Relaxed structures: TaZr on amorphous HfSiO4

The learned potential PET-MAD made the oxide and the electrode by melting and quenching. DFT then relaxed the atoms toward forces of 0.1 eV/Å.

A periodic stack of oxide and electrode (Hf19O76Si19Ta30Zr29), relaxed in r2SCAN:
173
Lattice="10.5 0 0 0 10.5 0 0 0 26.6636" pbc="T T T"
O 7.368 6.817 0.097
O 0.893 0.404 0.281
Si 10.039 1.338 0.401
O 6.737 2.269 0.354
O 1.896 8.569 0.599
O 5.72 8.918 0.629
Hf 10.255 8.071 0.887
Hf 5.692 0.58 1.043
Si 6.981 8.012 1.142
O 3.518 6.429 1.235
O 8.416 8.803 1.254
O 10.261 6.278 1.528
O 3.645 0.556 1.592
O 5.496 4.82 1.67
O 9.459 1.306 1.873
Hf 6.826 3.513 2.132
O 3.099 3.82 2.096
O 8.66 4.285 2.087
Si 3.972 5.201 2.131
Hf 1.971 9.896 2.119
O 6.935 0.089 2.398
O 0.084 9.307 2.503
O 5.42 2.095 2.559
O 6.776 7.294 2.599
Si 9.711 5.313 2.698
Hf 3.529 2.121 2.943
Hf 8.754 10.3 3.103
O 2.78 8.647 3.412
O 1.83 0.884 3.615
O 0.422 4.836 3.653
O 3.882 5.613 3.72
O 8.978 6.278 3.878
Si 7.652 7.296 3.973
O 6.682 4.039 4.115
O 8.191 8.736 4.311
O 8.957 0.928 4.702
O 3.691 1.794 4.942
Si 2.466 8.357 4.959
O 6.732 6.569 5.12
Si 2.393 0.867 5.188
O 1.051 7.617 5.205
Si 6.425 4.988 5.347
Si 3.58 5.704 5.285
Hf 0.285 5.775 5.399
O 3.633 7.348 5.644
O 2.578 9.819 5.702
O 2.178 5.164 5.871
O 4.884 4.971 5.989
O 9.781 3.888 6.056
O 1.333 1.54 6.215
Hf 9.798 1.818 6.188
O 7.235 4.459 6.699
O 9.299 6.119 6.948
Si 8.823 4.564 7.218
Zr 4.834 7.793 7.671
Ta 7.582 0.075 7.945
Zr 0.122 9.654 8.114
Zr 5.583 3.906 8.253
Zr 1.776 2.04 8.392
Zr 4.276 0.591 8.652
Zr 8.022 7.311 8.662
O 8.942 4.226 8.797
Ta 9.408 2.038 9.08
Zr 2.623 5.329 9.109
Ta 5.969 9.126 9.935
Ta 3.186 8.401 10.018
Ta 6.608 1.538 10.063
Ta 5.277 6.226 10.145
Ta 8.771 9.818 10.188
Ta 1.079 0.071 10.569
Zr 10.127 4.825 10.638
Zr 0.401 7.535 10.568
Ta 4.347 3.474 10.745
Ta 7.271 4.161 10.668
Ta 1.6 2.845 11.122
Zr 3.954 0.553 11.567
Zr 7.835 7.162 11.677
Ta 9.192 1.848 11.848
Ta 2.574 5.724 11.948
Ta 4.971 8.187 12.365
Ta 7.081 10.23 12.358
Ta 2.178 8.591 12.701
Ta 6.206 2.304 12.813
Zr 9.827 9.425 12.944
Zr 5.311 5.215 13.2
Ta 1.237 0.963 13.351
Ta 3.446 3.048 13.467
Ta 10.477 6.594 13.491
Zr 0.48 3.636 13.721
Zr 8.297 4.353 13.659
Ta 3.563 0.187 14.364
Zr 7.463 6.802 14.612
Zr 8.491 1.462 14.795
Ta 4.014 7.582 14.823
Zr 6.172 9.662 14.841
Ta 2.255 5.363 14.986
Ta 1.361 8.434 15.319
Ta 5.529 2.11 15.542
Zr 9.104 8.936 15.813
Ta 0.58 0.621 16.148
Ta 2.71 2.464 16.145
Ta 4.591 4.64 16.21
Ta 10.37 3.284 16.583
Zr 10.309 6.182 16.622
Zr 7.423 4.384 16.938
Zr 5.919 7.318 17.023
Zr 3.531 9.98 17.034
Ta 2.833 7.032 17.204
Zr 6.831 10.373 17.361
Zr 8.833 1.514 18.05
Zr 0.721 8.855 18.135
Zr 2.183 4.536 18.21
O 7.417 6.101 18.2
Zr 4.838 2.316 18.397
Zr 1.545 1.624 18.666
O 6.853 8.575 18.989
Si 7.23 7.051 19.506
Hf 4.588 5.143 20.346
O 5.955 6.528 20.314
O 8.613 6.903 20.329
Hf 6.635 10.369 20.29
O 5.695 3.444 20.364
O 2.441 5.107 20.402
O 0.36 8.47 20.364
O 4.842 0.771 20.479
O 7.517 1.555 21.063
Si 9.927 7.342 21.069
O 2.433 10.372 21.24
O 10.182 0.837 21.351
O 0.598 3.465 21.509
Si 6.67 2.912 21.567
Si 1.354 4.896 21.568
Si 3.735 0.742 21.664
O 0.288 6.131 21.684
O 7.126 9.045 21.739
O 7.989 3.839 21.85
O 3.141 2.21 22.015
Hf 0.716 9.762 21.965
Hf 9.403 2.47 22.145
O 4.549 5.259 22.287
O 9.509 8.232 22.414
O 4.478 0.054 22.966
O 5.938 2.613 22.974
Si 7.93 8.414 22.963
O 2.009 4.919 23.076
O 1.566 8.515 23.36
O 7.549 6.963 23.532
Hf 2.01 2.714 23.552
O 8.284 1.552 23.795
O 10.482 10.494 23.925
O 10.444 3.01 23.954
Hf 4.074 5.075 24.152
O 8.023 9.46 24.203
O 2.513 0.875 24.423
Hf 1.07 6.806 24.406
Si 8.973 0.233 24.483
Si 4.067 0.272 24.515
O 3.3 3.354 24.755
Hf 6.646 2.525 24.882
O 5.77 4.302 25.028
O 8.207 4.012 25.136
Hf 7.011 5.923 25.102
O 5.133 6.711 25.067
O 10.403 5.333 25.239
Si 9.838 3.847 25.27
O 2.692 6.061 25.264
O 3.661 9.439 25.343
Hf 1.524 9.554 25.274
O 5.251 0.991 25.374
O 10.437 8.133 25.552
O 8.971 0.562 26.059
Hf 3.629 7.542 26.262
O 10.25 2.864 26.502

A periodic stack of oxide and electrode (Hf19O76Si19Ta30Zr29), relaxed in r2SCAN:
173
Lattice="10.5 0 0 0 10.5 0 0 0 26.7172" pbc="T T T"
O 1.283 0.011 0.088
O 9.691 8.292 0.056
Hf 3.094 6.806 0.18
Hf 9.594 4 0.274
O 3.426 4.827 0.39
O 1.054 3.556 0.57
O 8.76 0.265 0.742
O 4.939 0.367 0.678
O 1.295 7.21 0.715
Si 2.53 3.679 1.159
O 7.136 8.305 1.177
Hf 5.375 8.96 1.228
O 3.219 2.161 1.271
Hf 0.353 9.258 1.373
Hf 8.478 6.855 1.465
O 5.782 3.386 1.836
O 9.168 2.635 1.867
O 6.832 5.807 1.946
O 9.499 5.076 2.081
Si 8.915 1.097 2.157
O 4.012 7.665 2.218
Hf 4.942 1.709 2.354
O 1.854 9.083 2.645
O 10.213 0.301 2.733
O 2.52 4.292 2.667
Si 6.327 4.572 2.836
O 9.643 8.042 2.825
O 5.525 10.082 2.947
O 7.544 0.857 2.968
Si 3.01 8.267 3.375
Hf 9.41 3.785 3.759
O 7.473 3.966 3.781
O 5.124 5.065 3.831
Si 6.83 10.207 3.915
O 1.045 2.603 4.021
O 7.485 8.734 3.983
Si 1.867 4.011 4.099
O 4.916 1.939 4.265
Si 9.038 8.378 4.324
O 0.656 5.045 4.432
O 2.473 7.164 4.447
O 3.693 9.372 4.362
Hf 0.275 0.85 4.699
O 9.656 9.656 5.109
O 3.044 4.072 5.196
Si 4.516 4.768 5.282
O 9.09 7.093 5.289
O 6.847 0.245 5.431
O 1.909 0.257 5.823
O 9.216 4.182 5.762
Si 3.288 9.915 5.809
Si 2.878 6.993 6.024
O 4.27 6.187 6.07
Hf 10.258 5.814 6.205
Hf 5.759 1.859 6.253
O 5.479 3.94 6.285
O 4.43 0.243 6.552
O 3.125 8.498 6.691
O 1.652 6.335 6.823
Zr 8.485 0.003 7.108
Zr 9.266 2.874 7.353
Zr 1.31 0.886 7.895
Zr 5.66 9.74 8.148
Zr 5.854 4.565 8.409
Zr 8.15 7.209 8.411
Ta 6.92 1.754 9.024
Zr 3.021 8.647 9.044
Zr 1.014 6.35 9.107
Ta 4.025 2.278 9.407
Ta 0.084 9.081 9.43
Zr 1.263 3.372 9.678
Ta 9.687 1.223 9.803
Ta 5.635 7.653 10.098
Ta 7.808 9.583 10.092
Zr 8.712 4.179 10.153
Ta 1.834 0.494 10.704
Zr 3.612 5.556 10.754
Zr 4.93 0.003 11.023
Ta 9.3 7.22 10.952
Ta 5.78 3.375 11.077
Ta 1.879 8.025 11.66
Ta 7.718 1.469 11.875
Ta 0.894 5.214 12.028
Zr 6.691 6.093 11.999
Ta 0.069 2.277 12.298
Zr 3.129 2.832 12.275
Ta 10.065 9.92 12.378
Ta 7.313 9.125 12.832
Ta 8.728 4.266 13.139
Ta 2.498 0.113 13.282
Ta 9.631 6.97 13.399
Ta 4.598 8.405 13.425
Ta 5.389 0.819 13.745
Zr 6.123 3.648 13.938
Zr 3.652 5.597 13.985
Ta 8.433 1.316 14.502
Zr 0.758 3.714 14.638
Zr 1.724 8.092 14.592
Ta 6.842 6.652 14.779
Ta 9.229 8.983 15.116
Ta 3.552 2.681 15.262
Zr 0.729 0.673 15.454
Ta 6.513 9.521 15.604
Ta 3.696 10.321 15.848
Ta 10.241 6.181 15.907
Ta 8.196 4.257 16.008
Ta 6.094 1.884 16.347
Zr 4.437 7.554 16.429
Ta 5.388 4.673 16.608
Zr 2.394 5.059 16.889
Zr 8.613 0.28 17.34
Zr 10.441 2.809 17.398
Zr 7.839 7.434 17.35
Zr 0.591 8.427 17.442
Zr 3.88 2.477 18.164
Zr 5.547 10.33 18.175
Zr 9.916 5.291 18.532
Zr 7.392 3.211 18.624
O 9.13 9.041 18.697
O 0.618 8.105 20.062
Si 9.907 9.208 20.093
O 10.349 0.258 20.212
O 4.324 2.401 20.47
O 9.744 5.475 20.76
O 7.441 3.892 20.947
O 9.806 2.685 21.089
O 1.787 1.775 21.201
Si 0.21 1.368 21.361
Si 9.018 4.095 21.378
Si 3.36 1.6 21.512
O 9.166 8.623 21.458
O 3.64 0.022 21.725
Hf 5.468 3.834 21.71
O 4.306 5.342 21.837
Hf 0.327 7.048 21.808
O 2.211 7.726 22.348
O 10.382 0.528 22.72
O 1.18 5.354 22.746
O 3.917 2.414 22.867
O 9.237 4.376 22.974
Hf 3.308 9.273 23.194
Hf 3.124 6.04 23.274
O 6.9 10.116 23.303
Hf 8.568 8.982 23.359
O 6.188 4.055 23.531
O 0.778 2.804 23.569
Si 0.228 4.292 23.643
O 10.149 7.603 23.695
O 4.61 7.689 23.66
O 7.348 7.451 23.791
O 3.241 4.389 24.338
O 1.961 9.977 24.352
O 4.522 0.058 24.518
Si 3.581 2.837 24.454
Hf 0.596 1.056 24.561
Si 5.964 7.508 24.624
Si 6.125 10.351 24.7
O 9.276 10.191 24.884
O 2.476 1.852 25.128
O 0.155 4.872 25.137
O 2.26 6.824 25.067
O 4.823 2.656 25.459
Hf 6.064 4.218 25.483
O 6.151 8.9 25.517
O 7.02 0.907 25.555
O 5.573 6.269 25.592
Hf 0.145 6.932 25.634
O 9.638 1.993 25.732
Si 8.588 0.761 25.927
O 7.708 3.697 26.237
Hf 3.221 0.295 26.312
O 9.04 5.968 26.48
O 3.718 8.76 26.597

A periodic stack of oxide and electrode (Hf19O76Si19Ta30Zr29), relaxed in r2SCAN:
173
Lattice="10.5 0 0 0 10.5 0 0 0 26.2518" pbc="T T T"
Hf 1.047 2.409 0.243
O 5.482 9.802 0.194
O 2.904 5.91 0.377
O 9.607 2.292 0.542
Hf 10.056 6.66 0.683
Si 1.969 9.293 0.809
O 0.971 8.056 0.991
O 7.956 10.056 1.025
O 1.167 0.165 1.388
O 5.223 7.427 1.391
Si 4.965 9.039 1.526
O 8.629 7.472 1.617
O 3.349 9.203 1.682
O 2.156 2.813 1.902
Hf 4.018 6.037 1.926
O 0.066 5.277 1.998
O 7.425 3.316 2.073
O 4.591 3.951 2.345
Hf 8.069 9.018 2.752
O 5.862 9.53 2.786
Si 3.407 2.785 2.862
Si 6.171 3.882 2.946
Si 0.508 0.157 2.957
O 4.322 1.491 3.02
O 9.942 9.493 3.166
O 10.275 1.565 3.255
O 6.231 5.458 3.365
O 2.933 6.71 3.363
Si 10.278 5.38 3.57
Hf 8.526 2.207 3.841
O 7.609 0.492 3.867
O 8.707 5.162 3.917
O 1.78 10.478 3.946
O 6.348 2.92 4.241
O 0.391 6.753 4.173
O 7.565 7.624 4.232
Hf 5.554 0.58 4.271
O 0.468 4.122 4.347
O 2.999 3.327 4.353
Si 7.41 6.063 4.419
Si 1.944 6.91 4.644
O 4.207 9.782 4.83
Si 2.644 9.822 5.146
Si 1.833 4.098 5.212
O 2.129 8.3 5.424
O 2.253 5.617 5.59
O 8.521 2.358 5.791
O 7.112 5.453 5.91
O 5.458 1.408 6.212
Hf 6.709 3.33 6.445
O 2.484 0.271 6.475
O 1.696 3.225 6.556
O 4.684 3.829 6.716
Hf 3.501 2.177 6.907
Zr 9.154 1.254 7.752
Zr 7.221 6.099 8.032
Zr 6.04 1.26 8.476
Zr 2.316 10.121 8.511
Zr 0.966 3.663 8.599
Zr 4.869 4.426 8.722
Ta 7.311 9.049 8.678
Ta 8.417 3.335 9.624
Ta 1.634 6.698 9.645
Ta 4.836 7.446 9.608
Ta 10.164 8.948 9.682
Ta 9.558 6.001 9.788
Zr 3.26 2.102 10.144
Ta 0.405 1.228 10.34
Ta 8.137 0.474 10.414
Ta 5.307 10.073 10.514
Ta 6.229 5.571 10.962
Ta 7.654 8.13 11.091
Ta 0.623 4.01 11.35
Ta 3.372 5.6 11.319
Zr 2.263 9.204 11.268
Zr 6.055 2.591 11.411
Zr 8.49 4.895 12.278
Zr 0.463 6.935 12.288
Ta 9.873 9.775 12.408
Zr 4.837 8.079 12.566
Ta 9.027 2.055 12.746
Ta 6.904 10.438 12.88
Zr 4.003 0.648 12.954
Ta 1.156 1.394 13.238
Zr 3.605 3.426 13.338
Zr 5.58 5.56 13.901
Zr 7.86 7.828 13.939
Ta 6.646 2.887 14.272
Zr 0.733 4.193 14.272
Zr 2.329 9.337 14.543
Zr 2.766 6.399 14.561
Ta 8.37 5.051 15.102
Ta 10.351 7.152 15.222
Ta 10.195 10.189 15.228
Ta 7.547 0.527 15.468
Zr 5.429 8.861 15.587
Ta 9.56 2.586 15.698
Ta 4.789 1.328 15.778
Zr 1.927 1.576 16.218
Ta 4.274 4.197 16.275
Ta 8.297 8.491 16.684
Ta 6.444 6.138 16.763
Zr 6.97 3.012 17.192
Ta 3.877 6.933 17.239
Zr 1.173 8.427 17.319
Zr 1.716 5.033 17.395
Zr 9.2 5.699 17.656
Zr 9.337 0.722 17.829
Ta 3.575 10.003 17.847
Ta 6.19 0.207 17.934
Zr 4.05 2.358 18.473
Zr 5.909 7.961 19.043
Zr 5.303 5.117 19.288
Si 0.927 6.614 19.438
O 0.71 8.497 19.51
O 1.307 4.811 19.573
O 9.773 6.311 19.753
O 6.702 10.116 19.979
O 3.129 10.382 20.099
O 9.112 9.881 20.174
Si 4.906 10.398 20.245
O 0.729 0.602 20.272
O 2.635 2.57 20.45
Si 0.165 9.589 20.57
Si 2.217 1.046 20.752
O 4.909 8.789 20.856
O 6.678 4.788 20.979
O 1.704 6.728 20.994
Si 7.787 9.443 20.959
Hf 8.386 5.88 21.073
O 7.544 7.811 21.135
Hf 2.167 4.504 21.336
O 4.07 5.098 21.259
Hf 3.734 7.311 21.437
O 4.973 0.799 21.613
O 7.717 1.903 22.05
O 9.307 4.175 22.075
O 0.225 9.113 22.086
O 2.193 0.851 22.429
O 9.768 6.557 22.481
O 7.508 9.84 22.497
O 10.234 1.763 22.727
Si 8.912 2.696 22.682
Hf 5.696 4.922 22.73
O 2.756 8.578 22.801
O 5.082 6.897 22.892
O 1.78 3.374 23.012
Hf 0.93 7.496 23.053
Hf 6.236 1.047 23.165
O 2.199 5.877 23.16
Si 1.22 1.891 23.313
Hf 6.64 8.15 23.348
O 7.438 5.943 23.355
O 5.848 3.051 23.467
O 5.232 9.536 23.701
Hf 3.366 10.182 23.953
Hf 9.296 5.254 24.082
O 8.62 3.246 24.225
O 4.37 4.62 24.317
O 4.4 1.417 24.377
O 1.372 1.308 24.792
Si 4.696 3.014 24.919
O 0.116 6.737 24.852
O 7.205 0.792 25.02
Hf 2.45 4.915 24.978
O 7.409 8.589 25.081
O 0.667 4.093 25.429
O 2.442 9.446 25.515
O 3.163 3.136 25.693
O 5.911 3.153 26.018
O 8.614 5.135 25.994
Si 7.066 9.961 25.954
Hf 7.943 3.182 26.213

A periodic stack of oxide and electrode (Hf19O76Si19Ta30Zr29), relaxed in r2SCAN:
173
Lattice="10.5 0 0 0 10.5 0 0 0 26.0888" pbc="T T T"
O 3.363 3.791 0.021
Hf 3.421 5.752 0.048
Si 9.991 2.008 0.332
O 2.837 0.215 0.497
O 9.938 0.399 0.634
Hf 4.668 2.163 0.739
O 9.57 7.296 0.716
O 6.175 3.39 0.753
O 1.358 5.281 1.01
Si 7.723 3.521 1.115
O 8.245 5.009 1.264
O 6.454 7.866 1.414
Hf 1.858 3.456 1.56
O 0.029 2.574 1.748
Hf 0.749 7.042 1.667
O 0.992 9.283 1.94
Si 2.568 9.963 1.916
O 5.833 0.985 2.044
O 3.665 6.035 1.966
O 8.767 9.257 1.984
O 3.702 8.863 2.087
O 3.412 2.501 2.184
Si 10.05 10.168 2.176
Hf 8.149 6.762 2.271
O 8.011 2.551 2.503
O 2.46 0.379 3.242
Si 6.71 1.71 3.208
O 9.928 6.75 3.237
Hf 5.376 8.757 3.2
O 10.156 0.618 3.459
O 1.164 3.769 3.496
O 7.304 5.542 3.634
Si 3.452 6.244 3.569
O 1.921 6.912 3.665
Hf 9.986 2.71 3.83
O 7.287 8.121 3.859
O 6.032 2.811 4.111
O 4.594 7.265 4.101
O 7.415 0.567 4.165
O 3.533 4.854 4.355
O 4.721 10.177 4.422
Si 3.366 0.526 4.598
O 3.606 2.073 5.018
O 8.944 3.999 4.995
O 9.639 8.789 5.013
Si 7.787 5.156 5.093
Hf 0.433 6.953 5.194
Si 8.14 8.197 5.22
Hf 2.213 3.632 5.33
O 0.578 2.193 5.473
O 8.486 6.625 5.725
Si 7.47 0.404 5.797
Hf 0.331 10.414 5.763
O 2.414 10.483 5.805
Hf 5.271 3.145 5.951
O 1.113 5.226 5.963
O 6.599 4.774 6.144
O 7.262 9.26 6.165
O 8.974 0.749 6.286
O 6.342 1.358 6.424
O 3.631 4.103 6.822
Zr 10.454 3.158 7.542
Zr 2.394 5.762 7.806
Zr 3.129 0.221 7.895
Zr 0.929 8.559 8.129
Zr 6.598 4.785 8.411
Ta 6.362 1.852 8.534
Zr 9.269 0.344 8.606
Zr 9.584 6.183 8.55
Zr 6.685 9.235 8.608
Ta 3.768 3.138 8.739
Ta 3.859 8.192 9.391
Ta 1.289 1.63 9.726
Ta 8.852 2.862 10.002
Ta 1.208 4.3 9.982
Ta 3.975 5.547 10.401
Ta 1.267 6.973 10.391
Zr 4.423 0.564 10.531
Ta 9.127 8.45 10.492
Ta 1.743 9.621 10.621
Ta 6.002 3.46 10.826
Zr 6.433 7.179 10.767
Ta 7.269 0.658 11.019
Zr 9.153 5.612 11.525
Ta 3.295 3.143 11.617
Zr 9.88 0.402 12.034
Ta 0.413 3.124 12.232
Ta 3.377 7.897 12.205
Ta 8.132 3.03 12.748
Zr 1.981 5.421 12.935
Zr 2.25 0.51 13.008
Zr 0.415 8.028 13.033
Zr 5.639 9.418 12.997
Ta 8.053 8.023 13.105
Zr 5.657 5.435 13.269
Zr 5.418 1.963 13.404
Ta 7.931 0.474 14.168
Zr 2.894 3.03 14.595
Zr 9.532 5.431 14.594
Ta 10.2 2.376 14.737
Ta 3.638 10.428 15.234
Zr 2.785 7.182 15.252
Ta 7.334 3.197 15.429
Zr 0.451 9.815 15.375
Ta 5.582 7.954 15.52
Ta 8.304 8.699 15.829
Ta 4.841 4.772 15.932
Ta 6.133 0.419 16.195
Ta 1.619 4.474 16.483
Ta 7.351 6.006 16.562
Ta 8.982 1.018 16.849
Ta 1.447 1.662 16.798
Ta 9.553 3.923 17.094
Zr 10.235 6.939 17.21
Zr 4.059 2.412 17.549
Zr 3.588 9.346 17.544
Zr 4.489 6.481 17.789
Zr 6.686 8.575 18.118
Zr 7.119 3.337 18.209
Si 9.548 9.999 18.856
O 10.167 8.344 19.055
Zr 0.149 2.129 19.318
O 8.021 9.633 19.677
O 4.192 2.725 19.822
O 6.519 1.349 19.891
O 10.349 0.205 20.288
O 0.05 6.143 20.549
Si 0.138 7.745 20.525
Si 5.593 2.481 20.609
O 5.679 9.456 20.646
Si 6.996 10.459 20.618
O 6.606 3.766 20.668
O 1.228 3.267 20.803
O 1.522 8.417 20.97
O 2.408 0.549 21.506
Hf 2.924 2.381 21.51
O 9.64 8.406 21.678
O 2.809 5.196 21.853
O 4.293 7.508 21.904
Hf 0.791 4.979 21.969
Hf 0.806 10.039 22.002
O 7.448 0.316 22.108
O 5.034 2.082 22.084
Si 5.425 8.663 22.061
O 6.824 7.986 22.458
Hf 6.965 4.412 22.559
Si 3.916 6.094 22.608
O 8.468 5.636 22.795
O 5.237 5.253 22.934
Hf 8.599 7.563 23.18
O 4.976 9.811 23.159
O 0.279 0.997 23.332
O 10.486 3.708 23.281
O 2.375 2.656 23.413
O 0.678 6.62 23.396
Hf 6.452 1.03 23.707
O 7.138 2.869 23.675
Si 0.818 2.436 23.811
O 2.082 9.02 23.793
O 3.175 6.525 24.049
Si 1.75 7.464 24.245
O 9.689 8.789 24.393
Hf 3.694 9.952 24.797
O 4.76 1.162 25.001
O 7.449 0.082 25.116
O 7.34 7.734 25.095
O 0.744 2.43 25.492
O 4.785 8.601 25.592
O 5.34 6.083 25.805
O 1.879 7.423 25.885
Hf 8.588 9.184 25.913
Si 5.965 7.539 25.955
O 8.608 2.705 26.077

A periodic stack of oxide and electrode (Hf19O76Si19Ta30Zr29), relaxed in r2SCAN:
173
Lattice="10.5 0 0 0 10.5 0 0 0 26.8506" pbc="T T T"
O 3.542 0.439 0.168
O 10.012 7.217 0.156
O 4.294 7.923 0.444
O 1.56 9.317 0.352
Hf 8.203 5.777 0.509
O 6.878 4.32 0.633
O 9.891 1.964 0.804
Si 5.627 3.379 0.924
O 4.226 4.325 1.081
O 9.024 9.807 1.579
Hf 0.689 6.156 1.69
O 6.108 9.516 1.707
O 2.866 6.285 1.778
O 9.535 4.959 1.901
Si 4.83 8.535 1.923
Si 1.894 9.345 1.946
O 5.731 2.552 2.281
Si 3.236 4.807 2.306
O 8.149 7.003 2.302
O 1.719 4.185 2.407
Hf 9.701 0.998 2.524
O 1.017 8.07 2.503
O 3.436 9.215 2.451
O 1.255 0.063 2.824
Hf 7.512 8.776 2.966
O 5.518 7.578 3.084
O 7.984 1.605 3.257
Si 6.759 2.635 3.552
O 7.298 4.162 3.63
O 0.21 6.173 3.729
O 3.869 4.7 3.761
Hf 8.659 5.507 3.853
O 9.179 9.367 4.048
O 0.314 1.913 4.057
Hf 1.05 3.761 4.318
Hf 0.156 8.162 4.469
O 6.19 9.517 4.799
Hf 1.831 0.675 4.902
O 5.888 2.33 4.858
O 7.604 6.99 4.905
O 2.651 2.594 5.023
O 9.806 4.258 5.108
O 3.783 6.872 5.174
Si 3.503 5.316 5.253
Hf 5.639 7.526 5.285
O 3.868 0.386 5.372
O 1.388 9.261 5.514
O 1.951 5.074 5.681
Si 5.23 10.189 5.954
Hf 4.432 2.411 6.185
O 4.531 4.496 6.208
O 10.136 7.244 6.2
O 1.131 1.138 6.731
O 4.913 8.818 6.781
O 5.723 0.839 6.983
Zr 10.398 5.187 7.033
Zr 8.154 6.974 7.275
Zr 0.656 8.491 7.757
Si 2.115 1.964 8.04
Zr 5.727 5.009 8.039
Zr 10.127 1.123 8.285
Zr 2.545 5.773 8.61
Ta 5.005 7.799 8.638
Zr 6.347 1.288 8.963
Ta 8.519 4.188 9.034
Zr 8.392 9.204 9.446
Ta 0.619 3.612 9.464
Ta 2.98 0.123 9.834
Zr 3.851 3.111 9.771
Ta 10.344 6.672 9.782
Ta 7.338 6.509 10.077
Ta 2.568 7.899 10.449
Ta 0.461 9.788 10.566
Ta 4.604 5.87 10.75
Zr 8.889 1.787 10.88
Ta 6.613 3.685 10.966
Zr 5.56 8.767 11.394
Ta 1.962 5.166 11.48
Zr 1.507 2.165 11.748
Ta 9.481 4.782 11.727
Zr 4.963 1.334 11.887
Zr 8.877 7.959 12.121
Ta 2.631 9.901 12.526
Ta 6.652 5.802 12.758
Zr 7.563 0.096 13.075
Ta 4.237 4.044 13.101
Zr 0.919 7.359 13.305
Zr 3.953 7.052 13.413
Zr 8.185 3.208 13.713
Zr 0.055 0.703 14.113
Ta 2.977 1.608 14.246
Ta 4.902 9.964 14.229
Ta 6.776 7.97 14.428
Zr 0.972 4.095 14.488
Ta 8.866 5.859 14.507
Ta 5.842 2.198 14.781
Ta 9.407 8.764 15.021
Ta 2.129 9.524 15.535
Ta 6.08 5.297 15.599
Ta 7.316 10.378 15.941
Ta 3.779 3.634 15.959
Zr 2.894 6.575 15.97
Ta 0.168 6.618 16.295
Zr 9.213 3.813 16.609
Ta 1.532 1.796 16.693
Zr 5.051 8.367 16.831
Zr 4.469 0.757 16.896
Zr 7.952 7.067 17.198
Ta 1.606 4.516 17.546
Zr 10.278 9.603 17.566
Zr 6.313 3.206 17.833
Ta 4.342 5.337 18.117
Zr 2.393 10.058 18.61
Ta 3.499 2.773 18.657
Zr 1.372 7.08 18.829
O 7.754 7.129 19.464
O 9.28 9.393 19.634
O 7.653 3.854 19.907
O 4.647 6.211 19.98
Hf 6.538 5.572 20.26
Si 8.847 7.989 20.338
O 1.937 0.499 20.611
O 10.19 7.062 20.617
Hf 10.414 0.263 20.696
O 9.466 1.958 20.673
O 3.276 2.731 20.799
Hf 3.442 4.802 20.933
Si 8.748 3.358 21.046
O 1.721 5.789 21.034
O 9.892 4.498 21.256
Si 2.934 1.335 21.59
Si 0.206 5.834 21.645
O 8.358 8.484 21.794
O 4.226 0.453 21.892
O 7.39 6.156 21.938
O 5.061 5 22.179
O 5.861 8.429 22.344
O 7.936 3.199 22.433
Si 7.228 7.614 22.594
O 0.086 10.141 22.578
O 2.115 1.734 22.937
O 6.911 0.89 23.214
O 0.243 6.102 23.23
Hf 5.421 10.165 23.219
O 3.113 4.04 23.338
Si 7.167 2.437 23.629
Si 4.727 4.434 23.677
O 5.72 3.169 23.885
Si 2.182 2.88 24.075
Si 0.525 9.895 24.111
O 7.525 7.501 24.166
O 2.123 9.841 24.337
O 0.694 3.269 24.51
O 4.439 0.56 24.742
O 10.463 8.454 24.766
O 8.091 2.487 24.954
O 4.606 5.333 25.013
O 5.366 8.789 25.017
Hf 0.456 6.479 25.199
O 10.328 0.392 25.255
O 2.475 7.359 25.331
O 2.963 2.563 25.457
Si 6.829 8.178 25.483
Hf 9.765 2.846 25.835
Hf 3.342 9.33 25.806
O 9.449 4.901 25.922
O 7.886 9.32 25.934
Si 4.101 1.534 25.989
O 5.335 2.39 26.549
Hf 3.506 6.155 26.498
O 1.566 5.445 26.628
O 6.838 7.011 26.585
Hf 9.717 9.383 26.586
